Relaxed surfaces of BO7Be7N (P3m1)

Miller indices refer to the conventional cell with roughly a = 2.7 Å, c = 17.5 Å. A slab's termination, or an adsorbate's site, needn't be the most stable one. Unless it was free, the lattice is the bulk crystal's, which may come from another functional.

A (10-10) slab (5 B, 35 Be, 5 N and 35 O atoms), relaxed in r2SCAN with the first 32 atoms held:
80
Lattice="2.6612 0 0 0 17.5027 0 0 0 23.4069" pbc="T T F"
Be 1.331 2.165 9.783
O 1.331 3.804 9.783
Be 1.331 6.555 9.783
O 1.331 8.192 9.783
Be 1.331 10.942 9.783
O 1.331 12.58 9.783
Be 1.331 15.333 9.783
N 1.331 17.091 9.783
B 1.331 0.001 11.319
O 1.331 1.627 11.319
Be 1.331 4.361 11.319
O 1.331 5.998 11.319
Be 1.331 8.749 11.319
O 1.331 10.386 11.319
Be 1.331 13.136 11.319
O 1.331 14.773 11.319
Be 0 2.165 12.088
O 0 3.804 12.088
Be 0 6.555 12.088
O 0 8.192 12.088
Be 0 10.942 12.088
O 0 12.58 12.088
Be 0 15.333 12.088
N 0 17.091 12.088
B 0 0.001 13.624
O 0 1.627 13.624
Be 0 4.361 13.624
O 0 5.998 13.624
Be 0 8.749 13.624
O 0 10.386 13.624
Be 0 13.136 13.624
O 0 14.773 13.624
O 1.331 5.967 6.704
O 1.331 10.373 6.7
O 1.331 14.775 6.724
O 1.331 1.504 6.756
Be 1.331 4.504 6.92
Be 1.331 8.902 6.93
Be 1.331 13.291 6.936
B 1.331 0.174 7.121
Be 0 6.552 7.339
Be 0 10.937 7.343
Be 0 2.159 7.39
O 0 3.769 7.371
O 0 8.196 7.403
O 0 12.597 7.408
Be 0 15.299 7.39
N 0 17.083 7.512
O 0 1.626 9.005
O 0 5.994 9
O 0 10.391 9.003
O 0 14.777 9.014
B 0 0.016 9.109
Be 0 4.399 9.079
Be 0 8.775 9.055
Be 0 13.148 9.06
N 1.331 17.09 14.308
Be 1.331 2.19 14.392
O 1.331 3.822 14.365
Be 1.331 6.563 14.384
O 1.331 8.192 14.378
Be 1.331 10.965 14.376
O 1.331 12.576 14.375
Be 1.331 15.354 14.382
O 1.331 1.658 15.927
B 1.331 17.447 15.91
O 1.331 5.997 15.995
O 1.331 10.387 15.99
O 1.331 14.77 15.993
Be 1.331 4.315 16.083
Be 1.331 8.733 16.068
Be 1.331 13.143 16.088
Be 0 2.251 16.508
Be 0 6.683 16.49
Be 0 11.083 16.483
Be 0 15.504 16.48
N 0 17.065 16.512
O 0 3.757 16.699
O 0 8.164 16.69
O 0 12.552 16.698

A (11-20) slab (8 B, 56 Be, 8 N and 56 O atoms), relaxed in r2SCAN:
128
Lattice="4.6093 0 0 0 17.5027 0 0 0 22.7342" pbc="T T F"
O 3.038 3.699 6.683
O 1.564 5.933 6.674
O 3.052 8.144 6.671
O 1.562 10.347 6.673
O 3.057 12.55 6.682
O 1.567 14.76 6.715
O 1.539 1.499 6.782
Be 2.909 6.647 6.845
Be 1.703 8.85 6.846
Be 2.941 2.19 6.856
Be 1.703 4.435 6.853
Be 2.912 11.053 6.851
Be 1.71 13.261 6.866
Be 2.907 15.475 6.929
N 3.012 17.07 6.915
B 1.725 0.136 7.127
Be 3.846 4.33 7.938
Be 0.753 6.533 7.93
Be 3.858 8.734 7.931
Be 0.757 10.931 7.936
Be 3.864 13.126 7.949
Be 0.739 2.161 8.018
O 0.771 3.791 7.984
O 3.833 5.978 7.966
O 0.776 8.179 7.967
O 3.838 10.378 7.971
O 0.783 12.575 7.98
O 3.845 14.765 8.013
Be 0.759 15.322 7.987
O 3.836 1.633 8.06
N 0.749 17.077 8.116
B 3.834 17.496 8.101
O 1.524 6.001 9.34
O 3.085 8.186 9.338
O 1.53 10.376 9.34
O 3.089 12.566 9.348
O 1.53 1.636 9.389
Be 3.067 2.181 9.395
O 3.074 3.818 9.353
Be 1.534 4.368 9.364
Be 3.071 6.548 9.352
Be 1.54 8.738 9.353
Be 3.075 10.928 9.357
Be 1.547 13.118 9.366
O 1.54 14.757 9.369
Be 3.077 15.316 9.391
N 3.075 17.091 9.444
B 1.538 17.491 9.447
O 3.843 1.641 10.712
Be 0.764 2.181 10.703
O 0.766 3.821 10.696
Be 3.836 4.373 10.689
O 3.834 6.006 10.692
Be 0.768 6.554 10.685
O 0.776 8.189 10.691
Be 3.842 8.737 10.685
O 3.839 10.373 10.692
Be 0.773 10.923 10.686
O 0.779 12.56 10.695
Be 3.849 13.111 10.69
O 3.85 14.752 10.703
Be 0.775 15.311 10.697
N 0.766 17.085 10.718
B 3.837 17.497 10.721
O 1.538 1.641 12.023
Be 3.069 2.181 12.031
O 3.071 3.821 12.039
Be 1.531 4.373 12.045
O 1.529 6.006 12.042
Be 3.073 6.554 12.049
O 3.081 8.189 12.043
Be 1.538 8.737 12.05
O 1.534 10.373 12.042
Be 3.077 10.923 12.048
O 3.084 12.56 12.04
Be 1.544 13.111 12.045
O 1.545 14.752 12.031
Be 3.079 15.311 12.037
N 3.07 17.085 12.016
B 1.532 17.497 12.013
O 3.835 1.636 13.345
Be 0.763 2.181 13.339
Be 0.773 15.316 13.343
N 0.771 17.091 13.291
B 3.843 17.491 13.287
O 0.77 3.818 13.381
Be 3.838 4.368 13.37
O 3.829 6.001 13.394
Be 0.766 6.548 13.382
O 0.781 8.186 13.397
Be 3.845 8.738 13.381
O 3.835 10.376 13.394
Be 0.771 10.928 13.377
O 0.785 12.566 13.386
Be 3.851 13.118 13.368
O 3.845 14.757 13.365
N 3.054 17.077 14.618
B 1.529 17.496 14.634
O 1.531 1.633 14.675
Be 3.044 2.161 14.716
O 3.075 3.791 14.75
O 1.54 14.765 14.721
Be 3.064 15.322 14.748
Be 1.541 4.33 14.797
O 1.528 5.978 14.768
Be 3.058 6.533 14.804
O 3.081 8.179 14.767
Be 1.553 8.734 14.803
O 1.533 10.378 14.763
Be 3.062 10.931 14.798
O 3.088 12.575 14.754
Be 1.559 13.126 14.786
B 4.03 0.136 15.607
Be 0.602 15.475 15.805
N 0.707 17.07 15.819
Be 0.637 2.19 15.878
Be 4.007 4.435 15.881
Be 0.604 6.647 15.89
Be 4.007 8.85 15.888
Be 0.607 11.053 15.883
Be 4.015 13.261 15.869
O 3.844 1.499 15.953
O 3.871 14.76 16.019
O 0.733 3.699 16.051
O 3.868 5.933 16.06
O 0.747 8.144 16.064
O 3.867 10.347 16.061
O 0.752 12.55 16.052

A (10-11) slab (5 B, 35 Be, 5 N and 35 O atoms), relaxed in r2SCAN with the first 31 atoms held:
80
Lattice="2.6612 0 0 1.3306 17.6538 0 0 0 25.3403" pbc="T T F"
Be 2.661 12.623 10.497
O 1.331 7.62 10.614
O 2.661 14.246 10.711
Be 1.331 10.347 10.973
B 2.661 16.952 11.068
O 1.331 11.97 11.186
O 1.331 0.911 11.28
Be 1.331 14.701 11.546
Be 1.331 3.622 11.637
N 1.331 16.443 11.775
O 1.331 5.245 11.851
Be 2.661 1.344 12.112
Be 1.331 7.972 12.21
O 2.661 2.969 12.326
O 1.331 9.595 12.423
Be 2.661 5.697 12.685
Be 1.331 12.322 12.782
O 2.661 7.32 12.899
O 1.331 13.945 12.996
Be 2.661 10.046 13.258
B 1.331 16.651 13.353
O 2.661 11.67 13.471
O 2.661 0.61 13.565
Be 2.661 14.4 13.831
Be 2.661 3.321 13.922
O 2.661 4.944 14.136
N 2.661 16.143 14.06
Be 1.331 1.043 14.397
Be 2.661 7.671 14.495
O 1.331 2.668 14.611
O 2.661 9.294 14.708
O 1.331 3.369 5.642
Be 2.661 3.068 6.151
Be 1.331 4.388 7.048
O 1.331 5.92 7.232
O 2.661 3.679 7.697
Be 2.661 6.323 7.914
Be 1.331 8.694 7.858
O 1.331 10.2 7.85
O 2.661 7.977 8.281
Be 1.331 13.038 8.428
O 1.331 14.54 8.434
Be 2.661 10.642 8.551
O 2.661 12.305 8.836
O 2.661 1.087 9.032
Be 2.661 14.978 9.144
Be 2.661 3.971 9.249
B 1.331 17.397 9.193
N 2.661 16.73 9.505
O 2.661 5.565 9.553
Be 1.331 1.738 9.714
Be 2.661 8.275 9.936
O 1.331 3.272 10.011
O 2.661 9.915 10.151
Be 1.331 5.985 10.335
Be 1.331 5.419 14.931
Be 2.661 11.962 15.083
O 1.331 7.024 15.195
O 2.661 13.62 15.303
Be 1.331 9.736 15.52
B 2.661 16.338 15.584
O 1.331 11.352 15.781
O 1.331 0.289 15.891
Be 1.331 14.042 16.074
N 1.331 15.849 16.239
Be 1.331 2.994 16.324
Be 2.661 0.912 16.497
O 1.331 4.632 16.49
O 2.661 2.336 16.886
Be 1.331 7.319 16.906
Be 2.661 5.256 17.059
O 1.331 8.976 17.063
O 2.661 6.688 17.474
Be 1.331 11.642 17.509
Be 2.661 9.58 17.642
O 1.331 13.308 17.662
B 1.331 15.759 17.743
O 2.661 11.016 18.066
Be 2.661 13.943 18.226
N 2.661 15.542 18.36

A (11-21) slab (8 B, 56 Be, 8 N and 56 O atoms), relaxed in r2SCAN with the first 48 atoms held:
128
Lattice="4.6093 0 0 2.3047 17.5532 0 0 0 23.9099" pbc="T T F"
O 5.378 12.241 10.029
Be 3.841 12.796 10.071
O 3.841 14.428 10.195
Be 5.378 14.987 10.238
N 5.378 16.739 10.371
B 3.841 17.15 10.402
O 1.536 1.219 10.525
Be 3.073 1.755 10.566
O 3.073 3.39 10.69
Be 1.536 3.945 10.733
O 1.536 5.578 10.857
Be 3.073 6.133 10.899
O 3.073 7.765 11.023
Be 1.536 8.32 11.065
O 1.536 9.952 11.189
Be 3.073 10.508 11.231
O 3.073 12.14 11.356
Be 6.146 12.695 11.398
O 6.146 14.327 11.522
Be 3.073 14.886 11.564
N 3.073 16.639 11.698
B 6.146 17.049 11.729
O 3.841 1.118 11.852
Be 0.768 1.654 11.893
O 0.768 3.289 12.017
Be 3.841 3.844 12.059
O 3.841 5.477 12.183
Be 5.378 6.032 12.226
O 5.378 7.664 12.35
Be 3.841 8.219 12.392
O 3.841 9.852 12.516
Be 5.378 10.407 12.558
O 5.378 12.039 12.682
Be 3.841 12.594 12.725
O 3.841 14.227 12.849
Be 5.378 14.785 12.891
N 5.378 16.538 13.024
B 3.841 16.949 13.056
O 1.536 1.017 13.179
Be 3.073 1.553 13.22
O 3.073 3.188 13.344
Be 1.536 3.744 13.386
O 1.536 5.376 13.51
Be 3.073 5.931 13.552
O 3.073 7.563 13.677
Be 1.536 8.118 13.719
O 1.536 9.751 13.843
Be 3.073 10.306 13.885
O 0.75 3.776 6.634
Be 4.03 4.341 6.83
O 3.808 5.875 6.859
Be 5.2 6.488 7.05
O 5.352 8.022 7.018
Be 3.999 8.7 7.231
O 3.858 10.219 7.186
Be 5.21 10.899 7.403
O 5.355 12.411 7.36
O 3.87 14.609 7.543
Be 4.007 13.101 7.583
Be 5.212 15.311 7.787
O 1.585 1.302 7.945
Be 1.517 4.145 7.858
N 5.329 16.901 7.872
Be 2.967 2.022 8.005
O 3.075 3.566 7.971
Be 3.037 6.332 8.144
B 4.055 17.479 8.132
O 1.52 5.807 8.176
O 3.076 7.986 8.329
Be 1.543 8.502 8.311
O 1.523 10.162 8.485
Be 3.055 10.7 8.482
O 3.08 12.349 8.66
Be 6.162 12.893 8.653
O 6.145 14.526 8.84
Be 3.058 15.091 8.83
N 3.061 16.83 9.076
B 6.153 17.265 9.068
O 3.847 1.337 9.182
Be 0.747 1.918 9.175
O 0.773 3.499 9.365
Be 3.852 4.062 9.358
O 3.827 5.687 9.527
Be 5.373 6.226 9.545
O 5.382 7.88 9.696
Be 3.84 8.413 9.719
O 3.828 10.064 9.859
Be 5.371 10.597 9.885
O 3.082 11.946 14.042
Be 6.143 12.464 14.033
O 6.137 14.109 14.187
Be 3.06 14.643 14.171
N 3.063 16.425 14.291
B 6.15 16.871 14.284
O 3.843 0.883 14.527
Be 0.767 1.476 14.55
O 0.769 3.074 14.723
Be 3.84 3.626 14.78
O 3.838 5.266 14.891
Be 5.369 5.815 14.942
O 5.38 7.461 15.057
Be 3.848 7.998 15.111
O 3.836 9.653 15.226
Be 5.369 10.178 15.283
O 5.383 11.841 15.396
Be 3.847 12.355 15.46
O 3.824 14.025 15.55
Be 5.358 14.517 15.568
N 5.315 16.276 15.589
B 3.835 16.702 15.564
O 1.541 0.79 15.862
Be 3.065 1.411 15.95
Be 1.718 3.669 15.862
O 3.053 2.944 16.017
Be 2.913 5.851 16.05
O 1.561 5.137 16.172
Be 1.697 8.035 16.219
O 3.051 7.33 16.346
Be 2.91 10.222 16.392
O 1.557 9.519 16.515
Be 1.7 12.416 16.554
B 6.202 16.752 16.617
O 3.049 11.711 16.697
Be 2.898 14.617 16.672
O 6.167 13.921 16.838
N 2.98 16.272 16.83
Be 0.736 0.322 17.097
O 3.79 0.504 17.155
